Relaxed structures from a DFT study of Al(C2H5)2 adsorbed on Al/Rh-terminated RhAl(110)

They can include metastable forms and reference structures, such as a clean host or a free molecule. Learned potentials proposed many of the starting structures, and made any amorphous part.

A slab (Al33C4H10Rh32), relaxed in rev-vdW-DF2 with the first 32 atoms held:
79
Lattice="10.3569 0 0 -3.4523 9.7646 0 0 0 25" pbc="T T F"
Rh 0.863 1.221 6
Al 3.452 1.221 6
Rh 6.042 1.221 6
Al 8.631 1.221 6
Al 0 3.662 6
Rh 2.589 3.662 6
Al 5.178 3.662 6
Rh 7.768 3.662 6
Rh -0.863 6.103 6
Al 1.726 6.103 6
Rh 4.315 6.103 6
Al 6.905 6.103 6
Al -1.726 8.544 6
Rh 0.863 8.544 6
Al 3.452 8.544 6
Rh 6.042 8.544 6
Al 0 0 8.114
Rh 2.589 0 8.114
Al 5.178 0 8.114
Rh 7.768 0 8.114
Rh -0.863 2.441 8.114
Al 1.726 2.441 8.114
Rh 4.315 2.441 8.114
Al 6.905 2.441 8.114
Al -1.726 4.882 8.114
Rh 0.863 4.882 8.114
Al 3.452 4.882 8.114
Rh 6.042 4.882 8.114
Rh -2.589 7.324 8.114
Al 0 7.324 8.114
Rh 2.589 7.324 8.114
Al 5.179 7.324 8.114
Rh 0.861 1.223 10.186
Al 3.452 1.22 10.245
Rh 6.044 1.219 10.187
Al 0.003 3.666 10.245
Rh 2.583 3.664 10.188
Al 5.175 3.664 10.244
Rh 7.771 3.66 10.186
Rh -0.859 6.098 10.188
Rh 4.311 6.108 10.188
Al 6.905 6.103 10.244
Al -1.723 8.542 10.245
Rh 0.868 8.542 10.188
Al 3.449 8.54 10.245
Rh 6.038 8.545 10.185
Al 8.631 1.221 10.26
Al 1.726 6.103 10.258
Rh 4.305 2.443 12.244
Rh 6.037 4.891 12.243
Rh -2.586 7.315 12.244
Rh -0.854 9.763 12.244
Rh 7.778 0.015 12.293
Rh 9.483 2.425 12.294
Rh 0.852 4.867 12.262
Rh 2.6 7.339 12.262
Al 6.883 2.458 12.428
Al 3.45 4.885 12.426
Al 0.002 7.321 12.427
Al -3.432 9.749 12.427
Al 5.197 0.013 12.471
Al 1.707 2.428 12.472
Al 8.625 4.861 12.473
Al 5.184 7.346 12.472
Al 8.619 1.226 14.466
H 6.379 2.551 15.018
H -2.969 9.669 15.067
H 8.241 4.215 15.54
H 5.513 8.007 15.543
C 9.924 0.216 15.605
C 7.286 2.239 15.573
H 6.921 1.508 16.321
C 7.908 3.457 16.27
C 5.831 8.761 16.283
H -0.084 0.942 16.365
H 8.791 3.181 16.869
H 7.196 3.957 16.948
H 4.935 9.036 16.863
H 6.526 8.257 16.975

A slab (Al33C4H10Rh32), relaxed in rev-vdW-DF2 with the first 32 atoms held:
79
Lattice="10.3569 0 0 -3.4523 9.7646 0 0 0 25" pbc="T T F"
Rh 0.863 1.221 6
Al 3.452 1.221 6
Rh 6.042 1.221 6
Al 8.631 1.221 6
Al 0 3.662 6
Rh 2.589 3.662 6
Al 5.178 3.662 6
Rh 7.768 3.662 6
Rh -0.863 6.103 6
Al 1.726 6.103 6
Rh 4.315 6.103 6
Al 6.905 6.103 6
Al -1.726 8.544 6
Rh 0.863 8.544 6
Al 3.452 8.544 6
Rh 6.042 8.544 6
Al 0 0 8.114
Rh 2.589 0 8.114
Al 5.178 0 8.114
Rh 7.768 0 8.114
Rh -0.863 2.441 8.114
Al 1.726 2.441 8.114
Rh 4.315 2.441 8.114
Al 6.905 2.441 8.114
Al -1.726 4.882 8.114
Rh 0.863 4.882 8.114
Al 3.452 4.882 8.114
Rh 6.042 4.882 8.114
Rh -2.589 7.324 8.114
Al 0 7.324 8.114
Rh 2.589 7.324 8.114
Al 5.179 7.324 8.114
Rh 0.861 1.223 10.185
Al 3.447 1.223 10.243
Rh 6.053 1.215 10.185
Al 8.64 1.234 10.238
Rh 2.58 3.668 10.178
Al 5.18 3.659 10.241
Rh 7.769 3.662 10.184
Rh -0.855 6.099 10.181
Rh 4.28 6.129 10.214
Al 6.908 6.102 10.243
Al -1.73 8.544 10.244
Rh 0.9 8.517 10.216
Rh 6.033 8.552 10.185
Al -0.006 3.656 10.255
Al 1.721 6.099 10.274
Al 3.449 8.539 10.282
Rh 4.301 2.453 12.245
Rh 6.04 4.873 12.242
Rh -2.578 7.319 12.248
Rh -0.881 9.764 12.245
Rh 9.476 2.422 12.262
Rh 0.852 4.873 12.259
Rh 4.305 9.75 12.301
Al 5.127 0.054 12.36
Al 1.714 2.427 12.445
Al 3.462 4.855 12.374
Al 8.617 4.871 12.441
Al -0.032 7.333 12.4
Al 5.24 7.311 12.378
Al 6.894 2.432 12.473
Rh 2.578 7.31 12.517
Al 6.894 9.756 12.482
Al 3.499 8.769 14.353
H 1.619 6.116 14.622
C 2.416 6.855 14.791
H 3.847 5.222 15.053
H 1.907 7.595 15.441
C 3.572 6.173 15.539
H 8.17 1.592 15.617
H 4.512 6.758 15.57
C 3.619 9.538 16.17
H 6.093 0.268 16.331
H 9.195 0.31 16.267
C 8.207 0.786 16.367
H 3.295 5.958 16.584
H 3.676 8.735 16.924
H 8.166 1.256 17.363

A slab (Al33C4H10Rh32), relaxed in rev-vdW-DF2 with the first 32 atoms held:
79
Lattice="10.3569 0 0 -3.4523 9.7646 0 0 0 25" pbc="T T F"
Rh 0.863 1.221 6
Al 3.452 1.221 6
Rh 6.042 1.221 6
Al 8.631 1.221 6
Al 0 3.662 6
Rh 2.589 3.662 6
Al 5.178 3.662 6
Rh 7.768 3.662 6
Rh -0.863 6.103 6
Al 1.726 6.103 6
Rh 4.315 6.103 6
Al 6.905 6.103 6
Al -1.726 8.544 6
Rh 0.863 8.544 6
Al 3.452 8.544 6
Rh 6.042 8.544 6
Al 0 0 8.114
Rh 2.589 0 8.114
Al 5.178 0 8.114
Rh 7.768 0 8.114
Rh -0.863 2.441 8.114
Al 1.726 2.441 8.114
Rh 4.315 2.441 8.114
Al 6.905 2.441 8.114
Al -1.726 4.882 8.114
Rh 0.863 4.882 8.114
Al 3.452 4.882 8.114
Rh 6.042 4.882 8.114
Rh -2.589 7.324 8.114
Al 0 7.324 8.114
Rh 2.589 7.324 8.114
Al 5.179 7.324 8.114
Rh 0.868 1.218 10.188
Al 3.449 1.216 10.245
Rh 6.038 1.222 10.185
Al 8.634 1.218 10.245
Al 0 3.662 10.245
Rh 2.591 3.66 10.187
Rh 7.765 3.664 10.187
Rh -0.869 6.105 10.188
Al 1.723 6.105 10.244
Rh 4.319 6.102 10.185
Al 6.907 6.107 10.245
Rh 0.859 8.549 10.188
Al 3.452 8.544 10.244
Rh 6.046 8.539 10.188
Al 5.178 3.662 10.26
Al -1.726 8.544 10.258
Rh -0.854 2.439 12.244
Rh 0.853 4.884 12.244
Rh 2.585 7.332 12.243
Rh 4.319 9.756 12.243
Rh 2.6 0.015 12.262
Rh 4.326 2.456 12.292
Rh 6.03 4.867 12.294
Rh 7.756 7.308 12.263
Al 6.925 2.425 12.427
Al 3.431 4.899 12.427
Al -0.003 7.326 12.426
Al -3.45 9.762 12.427
Al 5.185 0.022 12.473
Al 1.744 2.453 12.47
Al 8.612 4.87 12.471
Al 5.172 7.301 12.473
Al 5.171 3.662 14.465
H 7.419 2.376 15.045
H 2.911 4.944 15.025
H 5.578 0.685 15.552
C 6.504 2.675 15.592
C 3.823 4.646 15.579
H 4.738 6.64 15.558
C 5.893 1.448 16.285
H 6.851 3.411 16.343
H 3.471 3.905 16.323
C 4.421 5.872 16.284
H 5.001 1.712 16.875
H 5.309 5.61 16.881
H 6.606 0.96 16.969
H 3.7 6.353 16.965

A slab (Al33C4H10Rh32), relaxed in rev-vdW-DF2 with the first 32 atoms held:
79
Lattice="10.3569 0 0 -3.4523 9.7646 0 0 0 25" pbc="T T F"
Rh 0.863 1.221 6
Al 3.452 1.221 6
Rh 6.042 1.221 6
Al 8.631 1.221 6
Al 0 3.662 6
Rh 2.589 3.662 6
Al 5.178 3.662 6
Rh 7.768 3.662 6
Rh -0.863 6.103 6
Al 1.726 6.103 6
Rh 4.315 6.103 6
Al 6.905 6.103 6
Al -1.726 8.544 6
Rh 0.863 8.544 6
Al 3.452 8.544 6
Rh 6.042 8.544 6
Al 0 0 8.114
Rh 2.589 0 8.114
Al 5.178 0 8.114
Rh 7.768 0 8.114
Rh -0.863 2.441 8.114
Al 1.726 2.441 8.114
Rh 4.315 2.441 8.114
Al 6.905 2.441 8.114
Al -1.726 4.882 8.114
Rh 0.863 4.882 8.114
Al 3.452 4.882 8.114
Rh 6.042 4.882 8.114
Rh -2.589 7.324 8.114
Al 0 7.324 8.114
Rh 2.589 7.324 8.114
Al 5.179 7.324 8.114
Rh 0.853 1.226 10.185
Al 3.455 1.218 10.243
Rh 6.042 1.219 10.184
Al 8.621 1.207 10.238
Rh 2.552 3.687 10.215
Al 5.182 3.662 10.241
Rh 7.777 3.653 10.185
Rh -0.825 6.077 10.216
Rh 4.306 6.109 10.178
Al 6.901 6.107 10.243
Al -1.728 8.547 10.243
Rh 0.869 8.538 10.18
Rh 6.039 8.545 10.185
Al 0.004 3.666 10.282
Al 1.728 6.109 10.274
Al 3.456 8.552 10.254
Rh 4.325 2.445 12.242
Rh 6.026 4.891 12.245
Rh -2.594 7.34 12.245
Rh -0.855 9.755 12.248
Rh 7.78 0.023 12.262
Rh -0.853 2.456 12.3
Rh 2.594 7.337 12.259
Al 5.185 0.017 12.441
Al 1.76 2.387 12.377
Al 3.482 4.882 12.376
Al 8.564 4.912 12.362
Al 5.188 7.339 12.445
Al -0.02 7.351 12.398
Al 0.005 0.012 12.481
Al 6.91 2.454 12.474
Rh 0.874 4.896 12.518
Al -0.183 3.532 14.353
H 1.636 6.224 14.621
C 1.232 5.215 14.793
H 3.269 4.473 15.06
H 0.358 5.428 15.443
C 2.282 4.381 15.541
H 8.252 1.415 15.618
H 2.077 3.293 15.566
H 9.834 0.945 16.243
C -0.832 3.115 16.173
H 8.697 3.83 16.349
C 9.02 1.678 16.361
H 2.378 4.713 16.588
H -0.06 3.36 16.921
H 8.582 1.527 17.361

A slab (Al33C4H10Rh32), relaxed in rev-vdW-DF2 with the first 32 atoms held:
79
Lattice="10.3569 0 0 -3.4523 9.7646 0 0 0 25" pbc="T T F"
Rh 0.863 1.221 6
Al 3.452 1.221 6
Rh 6.042 1.221 6
Al 8.631 1.221 6
Al 0 3.662 6
Rh 2.589 3.662 6
Al 5.178 3.662 6
Rh 7.768 3.662 6
Rh -0.863 6.103 6
Al 1.726 6.103 6
Rh 4.315 6.103 6
Al 6.905 6.103 6
Al -1.726 8.544 6
Rh 0.863 8.544 6
Al 3.452 8.544 6
Rh 6.042 8.544 6
Al 0 0 8.114
Rh 2.589 0 8.114
Al 5.178 0 8.114
Rh 7.768 0 8.114
Rh -0.863 2.441 8.114
Al 1.726 2.441 8.114
Rh 4.315 2.441 8.114
Al 6.905 2.441 8.114
Al -1.726 4.882 8.114
Rh 0.863 4.882 8.114
Al 3.452 4.882 8.114
Rh 6.042 4.882 8.114
Rh -2.589 7.324 8.114
Al 0 7.324 8.114
Rh 2.589 7.324 8.114
Al 5.179 7.324 8.114
Rh 0.869 1.218 10.188
Al 3.449 1.216 10.245
Rh 6.038 1.222 10.185
Al 8.634 1.218 10.244
Al 0 3.662 10.245
Rh 2.592 3.66 10.187
Rh 7.765 3.664 10.187
Rh -0.869 6.105 10.188
Al 1.723 6.105 10.245
Rh 4.319 6.102 10.185
Al 6.908 6.107 10.245
Rh 0.859 8.549 10.188
Al 3.452 8.544 10.244
Rh 6.046 8.539 10.188
Al 5.178 3.662 10.26
Al -1.726 8.544 10.258
Rh -0.853 2.439 12.244
Rh 0.854 4.884 12.244
Rh 2.585 7.332 12.243
Rh 4.319 9.756 12.243
Rh 2.6 0.015 12.262
Rh 4.327 2.457 12.293
Rh 6.031 4.867 12.293
Rh 7.757 7.308 12.262
Al 6.926 2.425 12.427
Al 3.432 4.898 12.428
Al -0.002 7.326 12.426
Al -3.45 9.762 12.426
Al 5.184 0.022 12.472
Al 1.745 2.454 12.47
Al 8.612 4.87 12.47
Al 5.173 7.301 12.472
Al 5.183 3.66 14.466
H 7.439 2.374 15.029
H 2.935 4.949 15.045
H 5.613 0.669 15.53
H 4.773 6.644 15.543
C 6.523 2.665 15.579
C 3.852 4.653 15.591
C 5.921 1.431 16.266
H 6.868 3.399 16.333
H 3.507 3.918 16.345
C 4.463 5.881 16.279
H 6.638 0.945 16.948
H 5.027 1.685 16.857
H 5.358 5.622 16.866
H 3.752 6.37 16.964
